Relaxed structures: Fd-3m CoCr2O4(110) on F-43m InAs(110)

1 cell of CoCr2O4(110) on 2 of InAs(110), with [1-10] along [001]; the film is strained by +3.7% and +3.7% in the plane and −2.5% along its normal. The learned potential PET-MAD placed the film on the substrate, for up to three pairs of terminations. DFT then relaxed up to 6 Å on each side of the interface, with the rest of the substrate held and the rest of the film rigid, and the same atoms of each slab alone.

The interface (22 As, 14 Co, 28 Cr, 22 In and 56 O atoms), relaxed in r2SCAN+rVV10:
142
Lattice="0 6.0877 0 -8.6093 0 0 0 0 57.6" pbc="T T F"
As -6.452 1.722 7.116
As -2.147 1.722 7.116
In -8.607 0.433 7.848
In -4.302 0.433 7.848
In -6.447 3.034 9.427
In -2.143 3.034 9.427
As -8.6 4.554 9.55
As -4.296 4.554 9.55
As -6.453 1.553 11.643
As -2.148 1.553 11.643
In -8.606 0.021 11.702
In -4.301 0.021 11.702
In -6.457 3.044 13.819
In -2.152 3.044 13.819
As -4.305 4.566 13.819
As 0 4.566 13.819
In -4.305 0 15.972
In 0 0 15.972
As -6.457 1.522 15.972
As -2.152 1.522 15.972
In -6.457 3.044 18.124
In -2.152 3.044 18.124
As -4.305 4.566 18.124
As 0 4.566 18.124
In -4.305 0 20.276
In 0 0 20.276
As -6.457 1.522 20.276
As -2.152 1.522 20.276
In -6.457 3.044 22.429
In -2.152 3.044 22.429
As -4.305 4.566 22.429
As 0 4.566 22.429
In -4.268 0.025 24.555
As -6.438 1.527 24.596
As -2.114 1.551 24.625
In -8.59 6.08 24.58
As -4.223 4.515 26.657
In -6.394 3.003 26.802
In -2.041 3.02 26.846
As -8.518 4.586 26.75
In -4.456 0.185 28.546
In -8.428 0.237 28.743
As -2.105 1.597 29.12
As -6.344 1.828 29.159
O -4.377 5.118 30.439
O -0.456 5.058 30.352
Cr -2.311 5.163 30.457
Co -1.607 2.043 31.707
O -2.609 3.724 31.747
Cr -4.713 0.41 31.839
O -2.63 0.351 31.843
Cr -4.701 3.63 31.76
Co -7.771 5.028 31.779
O -6.586 0.478 31.897
O -6.572 3.529 31.863
O -4.756 2.035 32.969
Cr -6.818 2.02 33.058
O -4.495 5.037 33.09
O -0.248 2.011 33.183
Cr -2.473 5.047 33.212
O -0.485 5.049 33.294
O -2.365 0.365 34.597
Cr -0.342 0.49 34.566
O -6.955 0.631 34.577
Co -3.54 2.009 34.563
O -6.955 3.389 34.573
Cr -0.342 3.525 34.57
O -2.362 3.642 34.587
Co -5.839 5.051 34.596
O -0.239 2.01 35.88
O -0.467 5.047 35.882
Cr -6.81 2.006 35.992
Cr -2.504 5.051 35.99
O -4.77 2.004 36.1
O -4.544 5.054 36.101
O -2.646 0.333 37.423
Cr -4.656 0.486 37.422
O -6.666 0.636 37.422
Co -1.478 1.998 37.422
O -6.688 3.4 37.421
Cr -4.657 3.529 37.422
O -2.624 3.658 37.422
Co -7.835 5.059 37.422
O -4.771 2.003 38.745
O -4.543 5.054 38.744
Cr -6.809 2.007 38.854
Cr -2.505 5.05 38.855
O -0.239 2.01 38.964
O -0.466 5.048 38.963
O -2.384 0.356 40.285
Cr -0.352 0.485 40.286
O -6.929 0.615 40.285
Co -3.531 2.015 40.286
O -6.951 3.377 40.286
Cr -0.352 3.53 40.286
O -2.362 3.68 40.286
Co -5.783 5.042 40.286
O -0.239 2.01 41.608
O -0.467 5.047 41.609
Cr -6.81 2.006 41.719
Cr -2.504 5.051 41.717
O -4.77 2.004 41.827
O -4.544 5.054 41.828
O -2.646 0.333 43.15
Cr -4.656 0.486 43.15
O -6.666 0.636 43.149
Co -1.478 1.998 43.149
O -6.688 3.4 43.148
Cr -4.657 3.529 43.15
O -2.624 3.658 43.149
Co -7.835 5.059 43.149
O -4.771 2.003 44.472
O -4.543 5.054 44.471
Cr -6.809 2.007 44.581
Cr -2.505 5.05 44.582
O -0.239 2.01 44.692
O -0.466 5.048 44.69
Co -5.885 5.05 45.95
O -2.364 0.377 45.982
Cr -0.302 0.471 46.002
O -6.946 0.649 46.022
Co -3.577 2.008 46.023
O -6.944 3.362 46.024
Cr -0.303 3.543 46.002
O -2.366 3.639 45.984
Cr -2.485 5.053 47.344
O -0.5 5.05 47.319
O -0.232 2.006 47.356
O -4.506 5.053 47.399
Cr -6.88 2.009 47.685
O -4.731 2.006 47.727
Co -1.73 2.01 48.503
Cr -4.767 0.332 48.745
Cr -4.766 3.684 48.745
O -2.711 0.407 48.775
O -6.622 0.503 48.843
O -6.62 3.514 48.844
O -2.714 3.611 48.775
Co -7.913 5.053 49.119
O -4.336 5.054 50.118
Cr -2.427 5.053 50.068
O -0.717 5.049 50.44

The strained slab of Fd-3m CoCr2O4(110) alone (14 Co, 28 Cr and 56 O atoms), relaxed in r2SCAN+rVV10:
98
Lattice="0 6.0877 0 -8.6093 0 0 0 0 33.6" pbc="T T F"
O -0.551 5.048 6.816
O -4.38 5.037 7.035
Cr -2.273 5.04 7.001
Co -7.792 5.039 8.146
Cr -4.705 0.337 8.315
O -2.608 0.353 8.292
O -6.572 0.492 8.318
O -6.572 3.496 8.318
Cr -4.705 3.648 8.312
O -2.603 3.637 8.287
Co -1.671 1.993 8.6
Cr -6.772 1.993 9.537
O -4.745 1.993 9.48
O -4.456 5.035 9.645
Cr -2.441 5.035 9.726
O -0.173 1.993 9.752
O -0.44 5.037 9.791
O -2.321 0.355 11.098
Cr -0.287 0.464 11.09
O -6.908 0.61 11.084
Co -3.545 1.991 11.055
O -6.908 3.372 11.082
Cr -0.286 3.519 11.089
O -2.32 3.626 11.092
Co -5.803 5.034 11.12
O -0.194 1.995 12.394
O -0.423 5.031 12.396
Cr -6.766 1.991 12.505
Cr -2.46 5.035 12.504
O -4.726 1.989 12.614
O -4.5 5.039 12.615
O -2.602 0.318 13.937
Cr -4.612 0.471 13.936
O -6.622 0.62 13.936
Co -1.434 1.982 13.936
O -6.644 3.384 13.935
Cr -4.613 3.513 13.936
O -2.58 3.643 13.936
Co -7.791 5.044 13.936
O -4.727 1.987 15.259
O -4.499 5.039 15.258
Cr -6.765 1.991 15.368
Cr -2.461 5.035 15.369
O -0.195 1.995 15.478
O -0.422 5.032 15.477
O -2.34 0.34 16.799
Cr -0.308 0.47 16.8
O -6.885 0.599 16.799
Co -3.486 2 16.8
O -6.907 3.362 16.8
Cr -0.307 3.515 16.8
O -2.317 3.664 16.8
Co -5.738 5.026 16.8
O -0.194 1.995 18.122
O -0.423 5.031 18.123
Cr -6.766 1.991 18.233
Cr -2.46 5.035 18.231
O -4.726 1.989 18.341
O -4.5 5.039 18.342
O -2.602 0.318 19.664
Cr -4.612 0.471 19.663
O -6.622 0.62 19.663
Co -1.434 1.982 19.663
O -6.644 3.384 19.662
Cr -4.613 3.513 19.663
O -2.58 3.643 19.663
Co -7.791 5.044 19.663
O -4.727 1.987 20.986
O -4.499 5.039 20.985
Cr -6.765 1.991 21.095
Cr -2.461 5.035 21.096
O -0.195 1.995 21.206
O -0.422 5.032 21.204
O -2.32 0.362 22.496
Cr -0.258 0.456 22.516
O -6.902 0.633 22.535
Co -3.533 1.993 22.537
O -6.9 3.347 22.538
Cr -0.259 3.528 22.516
O -2.322 3.624 22.498
Co -5.84 5.035 22.464
O -0.456 5.035 23.833
O -0.188 1.991 23.87
O -4.462 5.037 23.913
Cr -2.441 5.037 23.858
Cr -6.836 1.993 24.199
O -4.687 1.991 24.241
Co -1.686 1.995 25.017
Cr -4.723 0.316 25.259
O -2.667 0.391 25.289
O -2.67 3.596 25.288
Cr -4.722 3.669 25.258
O -6.578 0.488 25.357
O -6.576 3.498 25.358
Co -7.869 5.038 25.633
O -4.291 5.039 26.632
Cr -2.383 5.037 26.582
O -0.673 5.033 26.954
